Relaxed surfaces of SrY2O4 (Cmcm)

Miller indices refer to the conventional cell with roughly a = 3.4 Å, b = 11.1 Å, c = 11.1 Å. A slab's termination, or an adsorbate's site, needn't be the most stable one. Unless it was free, the lattice is the bulk crystal's, which may come from another functional.

A (130) slab (40 O, 10 Sr and 20 Y atoms), relaxed in r2SCAN:
70
Lattice="7.5187 0 0 0 11.0961 0 0 0 27.1884" pbc="T T F"
O 4.444 8.322 7.678
Sr 1.979 8.322 7.856
O 7.431 6.73 8.219
O 7.431 9.914 8.219
Y 5.211 6.415 8.406
Y 5.211 10.229 8.406
O 2.957 5.631 8.738
O 2.957 11.013 8.738
Y 0.774 0.707 8.911
Y 0.774 4.841 8.911
O 6.037 1.149 9.146
O 6.037 4.399 9.146
O 1.584 2.774 9.214
Sr 4.064 2.774 9.296
O 2.216 8.322 10.237
Sr 7.305 8.322 10.276
O 5.188 6.785 10.582
O 5.188 9.86 10.582
Y 2.981 6.363 10.858
Y 2.981 10.281 10.858
O 0.762 0.074 11.081
O 0.762 5.474 11.081
Y 6.023 0.811 11.348
Y 6.023 4.737 11.348
O 3.828 1.222 11.615
O 3.828 4.326 11.615
Sr 1.709 2.774 11.826
O 6.789 2.774 11.96
O 7.5 8.322 12.704
Sr 5.055 8.322 12.798
O 2.934 6.758 13.12
O 2.934 9.886 13.12
Y 0.729 6.359 13.354
Y 0.729 10.285 13.354
O 6.011 0 13.594
O 6.011 5.548 13.594
Y 3.774 0.811 13.835
Y 3.774 4.737 13.835
O 1.569 1.21 14.068
O 1.569 4.338 14.068
Sr 6.966 2.774 14.39
O 4.521 2.774 14.485
O 5.232 8.322 15.228
Sr 2.794 8.322 15.362
O 0.675 6.77 15.574
O 0.675 9.875 15.574
Y 5.998 6.359 15.841
Y 5.998 10.285 15.841
O 3.74 5.622 16.108
O 3.74 11.023 16.108
Y 1.522 0.815 16.33
Y 1.522 4.733 16.33
O 6.833 1.237 16.606
O 6.833 4.312 16.606
Sr 4.716 2.774 16.913
O 2.286 2.774 16.952
Sr 0.438 8.322 17.892
O 5.984 6.697 18.043
O 2.919 8.322 17.975
O 5.984 9.947 18.043
Y 3.729 6.255 18.278
Y 3.729 10.389 18.278
O 1.545 0.083 18.451
O 1.545 5.465 18.451
Y 6.81 0.867 18.782
Y 6.81 4.681 18.782
O 4.59 1.182 18.969
O 4.59 4.366 18.969
Sr 2.523 2.774 19.332
O 0.059 2.774 19.511

A (001) slab (8 O, 2 Sr and 4 Y atoms), relaxed in r2SCAN with the first 6 atoms held:
14
Lattice="3.3633 0 0 1.6817 5.5749 0 0 0 24.928" pbc="T T F"
O 1.682 2.626 10.112
Sr 3.363 1.257 11.68
O 3.363 5.068 11.68
O 1.682 2.626 13.248
Y 3.363 4.091 13.648
O 0 0 14.454
O 3.363 2.811 7.787
Y 1.682 1.588 8.233
O 3.363 0.043 8.998
Y 3.363 4.144 9.668
Y 1.682 1.487 15.294
O 3.363 2.974 15.705
Sr 1.682 4.446 17.038
O 1.682 0.408 17.116

A (131) slab (40 O, 10 Sr and 20 Y atoms), relaxed in r2SCAN with the first 27 atoms held:
70
Lattice="7.5187 0 0 2.2567 11.3728 0 0 0 27.3924" pbc="T T F"
O 8.267 9.186 11.626
Y 6.038 9.917 12.048
O 3.824 10.249 12.393
O 2.935 4.515 12.604
Sr 5.078 6.117 12.628
O 7.515 6.131 12.566
O 6.011 3.226 12.842
Y 8.239 4.068 12.774
Y 3.782 2.384 12.911
O 4.506 0.32 13.119
Sr 6.943 0.334 13.057
O 1.567 1.936 13.081
O 2.935 7.575 13.292
Y 8.239 7.907 13.637
O 6.011 8.639 14.059
Y 3.782 9.37 14.481
O 9.086 9.702 14.826
O 8.197 3.969 15.037
O 5.258 5.584 14.999
Sr 2.822 5.57 15.061
Y 5.983 3.521 15.208
Y 1.525 1.837 15.344
O 3.754 2.679 15.276
O 6.829 1.389 15.514
Sr 6.943 11.16 15.49
O 4.506 11.146 15.552
O 8.197 7.028 15.725
O 4.445 7.262 7.67
O 7.449 5.602 7.849
Sr 1.97 7.23 7.821
Y 5.25 5.263 7.981
O 1.634 1.609 8.134
Y 0.766 3.548 8.119
O 3.048 4.304 8.119
Sr 3.893 1.854 8.2
O 6.054 3.087 8.247
O 7.438 8.677 8.536
Y 5.218 8.969 8.78
O 2.968 9.629 9.342
Y 8.34 10.318 9.67
O 6.091 10.809 9.885
O 2.241 6.677 10.129
O 5.202 5.114 10.181
Sr 7.337 6.673 10.206
Y 2.98 4.631 10.348
Sr 1.642 0.786 10.411
O 8.255 3.767 10.393
Y 6.052 2.928 10.496
O 6.731 0.848 10.619
O 3.845 2.498 10.636
O 5.219 8.128 10.826
Y 3.006 8.428 11.21
Y 6.01 7.345 16.024
O 3.756 8.033 16.499
Y 9.082 8.887 16.933
O 6.849 9.155 17.285
O 5.959 3.407 17.409
O 1.522 2.184 17.582
Y 3.729 2.913 17.557
Sr 8.06 4.968 17.556
Y 6.784 1.304 17.717
O 3.01 5.013 17.656
O 4.575 0.917 17.866
O 2.25 10.67 17.949
Sr 4.676 10.692 18.032
O 6.01 6.476 18.093
Y 3.702 6.969 18.482
O 1.498 7.464 18.7
Y 6.842 8.087 19.142
O 4.823 8.586 19.527

A (110) slab (32 O, 8 Sr and 16 Y atoms), relaxed in r2SCAN:
56
Lattice="5.823 0 0 0 11.0961 0 0 0 27.9871" pbc="T T F"
O 0.034 8.322 7.484
Y 0.61 6.336 8.175
Y 0.61 10.308 8.175
O 1.644 1.061 8.345
O 1.644 4.487 8.345
Sr 3.684 8.322 8.983
Sr 0.248 2.774 9.29
O 4.696 5.876 9.304
O 4.696 10.768 9.304
O 1.743 6.822 9.955
O 1.743 9.822 9.955
Y 2.871 0.776 10.106
Y 2.871 4.772 10.106
O 3.851 2.774 10.34
O 4.787 8.322 11.031
Y 5.707 6.351 11.33
Y 5.707 10.293 11.33
O 1.034 1.191 11.469
O 1.034 4.357 11.469
Sr 2.608 8.322 12.142
O 3.854 5.556 12.395
O 3.854 11.088 12.395
Sr 5.053 2.774 12.564
O 0.881 6.762 13.291
O 0.881 9.882 13.291
Y 1.992 0.811 13.469
Y 1.992 4.737 13.469
O 2.934 2.774 13.763
O 3.856 8.322 14.224
Y 4.797 6.359 14.518
Y 4.797 10.285 14.518
O 0.085 1.214 14.696
O 0.085 4.334 14.696
Sr 1.737 8.322 15.423
O 2.935 0.008 15.592
O 2.935 5.54 15.592
Sr 4.182 2.774 15.845
O 5.755 6.739 16.518
O 5.755 9.905 16.518
Y 1.082 0.803 16.657
Y 1.082 4.745 16.657
O 2.003 2.774 16.956
O 2.938 8.322 17.647
Y 3.918 6.324 17.881
Y 3.918 10.32 17.881
O 5.047 1.274 18.032
O 5.047 4.274 18.032
O 2.094 0.328 18.683
O 2.094 5.22 18.683
Sr 0.719 8.322 18.697
Sr 3.106 2.774 19.004
O 5.145 6.609 19.642
O 5.145 10.035 19.642
Y 0.357 0.788 19.812
Y 0.357 4.76 19.812
O 0.933 2.774 20.503
